Relaxed structures from a DFT study of these cases:
- an O vacancy near the interface of amorphous Al2O3 on amorphous InGaZn4O7
- an O vacancy with added 2 H near the interface of amorphous Al2O3 on amorphous InGaZn4O7

They can include metastable forms and reference structures, such as a clean host or a free molecule. Learned potentials proposed many of the starting structures, and made any amorphous part.

A periodic cell (Al52Ga11H2In11O154Zn44), relaxed in HSE06:
274
Lattice="11 0 0 0 11 0 0 0 25.5228" pbc="T T T"
Al 3.633 1.357 0.048
Zn 3.592 4.409 0.049
Zn 0.56 1.333 0.199
O 5.54 3.904 0.172
O 8.56 7.76 0.174
Al 10.702 4.587 0.35
Zn 2.237 6.999 0.39
Zn 10.518 7.912 0.412
Zn 5.096 8.645 0.392
Ga 6.659 0.509 0.511
O 7.014 9.741 0.585
In 7.575 5.828 0.673
O 3.21 8.852 0.783
Zn 8.624 2.31 1.425
O 3.002 5.622 1.426
O 6.02 7.207 1.435
O 3.963 1.882 1.702
O 10.431 1.559 1.831
O 6.88 1.378 2.111
O 7.765 3.995 2.063
O 10.871 4.481 2.131
O 0.876 7.608 2.074
In 7.749 8.457 2.118
In 5.714 3.202 2.274
Zn 4.463 6.53 2.383
Zn 1.369 5.705 2.568
O 8.678 6.598 2.556
Zn 2.355 8.92 2.618
Zn 10.72 10.898 2.807
O 9.531 9.363 2.948
Ga 3.048 0.968 3.043
O 1.675 10.7 3.015
Zn 0.332 2.791 3.159
O 4.856 4.876 3.308
Zn 10.474 7.683 3.499
In 8.927 4.824 3.638
O 3.788 7.925 3.607
O 6.957 9.594 3.634
O 4.406 0.017 3.814
O 2.173 2.455 3.794
Zn 6.311 0.654 3.852
O 5.539 2.546 4.364
O 1.95 5.473 4.437
Zn 5.271 8.966 4.415
In 3.423 3.865 4.646
Ga 8.634 10.008 4.599
O 10.187 3.389 4.684
O 10.256 0.159 4.781
Zn 5.741 5.716 4.828
O 0.898 8.365 4.82
O 9.943 6.303 5.016
Zn 2.591 7.327 5.053
Zn 0.969 10.301 5.25
O 7.564 5.011 5.274
O 7.669 0.437 5.351
O 6.332 7.374 5.524
Zn 4.252 0.497 5.696
In 0.369 4.837 5.717
O 8.893 8.625 5.797
Zn 9.396 1.58 5.908
Ga 8.095 6.848 5.896
O 4.639 4.639 6.087
O 2.405 0.241 6.165
In 6.431 3.225 6.197
O 5.068 9.763 6.174
O 1.803 3.614 6.631
In 10.725 7.917 6.556
O 3.221 7.765 6.816
Zn 6.612 10.832 6.895
O 5.356 1.474 6.998
Zn 1.518 1.686 6.976
O 8.164 2.466 7.162
Zn 5.299 8.145 7.185
O 0.533 6.159 7.408
O 0.72 9.5 7.369
Zn 2.774 9.627 7.434
O 10.689 1.519 7.536
O 8.701 6.852 7.708
Zn 4.678 5.137 7.969
O 6.238 4.05 8.218
Zn 2.315 6.803 8.19
O 6.718 9.669 8.422
Ga 1.963 3.853 8.492
O 5.585 6.787 8.49
Zn -0.001 10.856 8.524
Zn 4.247 1.22 8.565
Zn 9.685 2.855 8.554
O 2.533 2.12 8.785
Zn 6.997 2.391 8.85
Zn 7.29 5.6 8.887
Zn 10.213 5.709 8.937
O 3.803 10.347 8.928
In 8.254 8.484 9.045
O 3.084 5.157 9.064
O 0.399 4.003 9.42
O 8.786 4.437 9.415
O 9.476 10.078 9.562
O 2.311 7.779 9.798
O 5.681 1.394 9.936
O 8.589 1.994 10.09
Zn 5.685 10.272 10.082
O 1.121 10.963 10.127
O 10.421 7.131 10.235
Zn 5.476 7.345 10.334
O 7.497 7.084 10.357
Ga 8.546 0.291 10.746
In 2.809 9.624 10.681
In 2.126 1.682 10.853
Ga 1.076 7.229 11.002
Zn 10.777 9.792 11.132
Ga 8.446 3.631 11.193
Zn 3.476 5.07 11.203
O 4.727 8.908 11.227
O 3.648 3.155 11.261
O 7.2 10.286 11.326
Ga 5.373 2.451 11.435
O 6.63 3.845 11.418
Zn 0.375 4.39 11.376
Zn 8.908 6.949 11.678
O 4.884 6.218 11.814
O 9.601 4.963 11.904
O 3.141 0.259 11.965
O 1.677 5.772 12.02
O 1.142 8.768 11.998
O 9.822 0.162 12.069
O 0.754 2.634 12.136
O 9.327 8.536 12.722
O 8.682 2.502 12.82
Zn 6.288 5.242 12.796
Ga 10.318 1.676 12.873
O 5.39 1.57 13.039
Zn 4.721 7.874 12.952
Zn 7.734 9.61 13.058
Al 3.986 0.547 13.455
O 7.829 6.213 13.62
Zn 10.989 8.653 13.647
H 5.078 4.552 13.732
Zn 9.642 5.523 13.789
Al 1.955 6.124 13.936
O 2.977 7.565 13.861
Zn 1.637 2.672 14.122
O 6.282 8.352 14.123
Zn 4.6 3.064 14.19
O 2.497 4.465 14.246
O 0.198 6.692 14.265
O 0.141 1.367 14.437
O 4.199 10.011 14.382
O 3.205 1.682 14.505
H 7.036 4.002 14.536
Ga 8.248 3.052 14.551
O 9.93 3.885 14.744
O 7.258 10.605 14.683
O 1.223 9.682 14.8
Al 2.842 8.945 14.948
Al 7.499 7.324 14.987
Al 5.787 9.787 15.273
Al 0.37 0.059 15.551
O 9.021 7.814 15.874
Al 8.136 0.174 16.05
O 8.054 1.892 15.977
O 4.294 5.629 16.024
O 1.818 6.145 16.045
O 9.744 10.439 15.997
O 5.047 3.216 16.114
Al 2.772 4.59 16.072
Al 0.181 6.811 16.095
O 1.414 3.335 16.262
Al 10.731 3.909 16.278
O 6.734 6.395 16.252
Al 5.875 4.828 16.364
O 5.385 0.159 16.598
O 3.184 8.439 16.596
O 6.356 8.883 16.723
O 10.215 5.548 16.838
O 0.964 0.62 17.02
Al 9.715 8.981 16.993
Al 4.973 1.79 17.13
O 7.474 4.219 17.136
O 0.348 8.281 17.084
O 9.891 3.012 17.438
Al 3.493 6.498 17.408
Al 1.678 2.063 17.517
Al 8.031 2.567 17.671
Al 8.677 5.358 17.744
Al 6.428 7.444 17.814
O 7.75 10.942 17.797
O 3.365 1.599 17.913
O 3.028 4.697 17.889
Al 1.946 8.681 17.85
Al 6.086 10.21 18.004
O 6.244 2.337 18.308
O 5.056 6.445 18.403
O 7.787 6.601 18.631
O 2.461 7.224 18.652
O 9.503 9.412 18.711
O 2.231 10.081 18.84
O 1.159 2.918 18.973
O 5.922 8.776 19.088
Al 3.347 0.394 19.241
O 8.844 1.866 19.174
Al 10.249 3.064 19.224
O 5.1 0.126 19.345
Al 8.947 0.104 19.284
O 9.193 4.573 19.3
Al 2.526 4.176 19.479
Al 5.768 3.103 19.797
O 3.968 3.124 20.124
O 6.464 4.7 20.136
O 1.165 5.282 20.089
Al 5.204 5.936 20.099
Al 10.037 8.51 20.109
O 0.764 8.417 20.165
O 10.702 0.236 20.294
Al 8.164 5.653 20.264
Al 2.052 6.958 20.355
Al 1.216 10.156 20.432
O 9.338 7.019 20.524
O 3.582 5.594 20.646
Al 5.035 8.653 20.607
O 7.755 10.78 20.598
O 2.479 0.437 20.802
Al 6.108 0.344 20.88
O 10.604 3.002 21.016
O 3.314 8.344 21.006
O 5.9 2.059 21.204
O 5.862 7.165 21.206
Al 0.619 4.361 21.46
Al 10.779 1.389 21.718
O 9.557 9.203 21.688
O 5.304 9.993 21.688
Al 4.235 2.646 21.881
O 2.235 3.747 22.073
O 8.371 5.59 22.105
O 1.847 6.633 22.155
Al 9.044 7.327 22.242
Al 8.41 10.477 22.266
O 0.971 10.091 22.375
O 9.249 1.119 22.546
Al 3.305 5.343 22.529
Al 2.374 0.323 22.599
O 3.969 1.157 22.806
O 4.734 4.096 22.832
Al 2.986 8.073 22.771
O 6.853 0.317 23.032
O 1.095 1.611 22.975
O 10.806 4.824 22.977
O 7.631 7.983 23.011
Al 5.986 7.233 23.104
O 4.224 6.835 23.175
O 10.456 7.507 23.312
O 7.58 3.388 23.409
Al 8.983 4.588 23.373
Al 10.637 9.326 23.389
Al 5.081 10.572 23.411
O 3.272 9.85 23.501
Al 7.912 1.665 23.56
Al 0.839 6.359 23.674
Al 1.669 3.266 23.8
O 8.984 9.951 23.928
Al 6.065 4.231 24.01
O 2.292 5.096 24.098
O 5.757 8.871 24.112
O 6.547 5.897 24.229
O 1.946 7.876 24.231
Al 7.704 8.906 24.574
O 3.043 2.752 24.779
Al 2.135 9.585 25.015
O 5.059 0.415 25.103
O 0.409 3.168 25.112
O 9.089 4.741 25.147
O 0.316 9.555 25.094
O 8.027 1.486 25.282
O 0.354 6.151 25.432
O 2.191 0.333 25.509
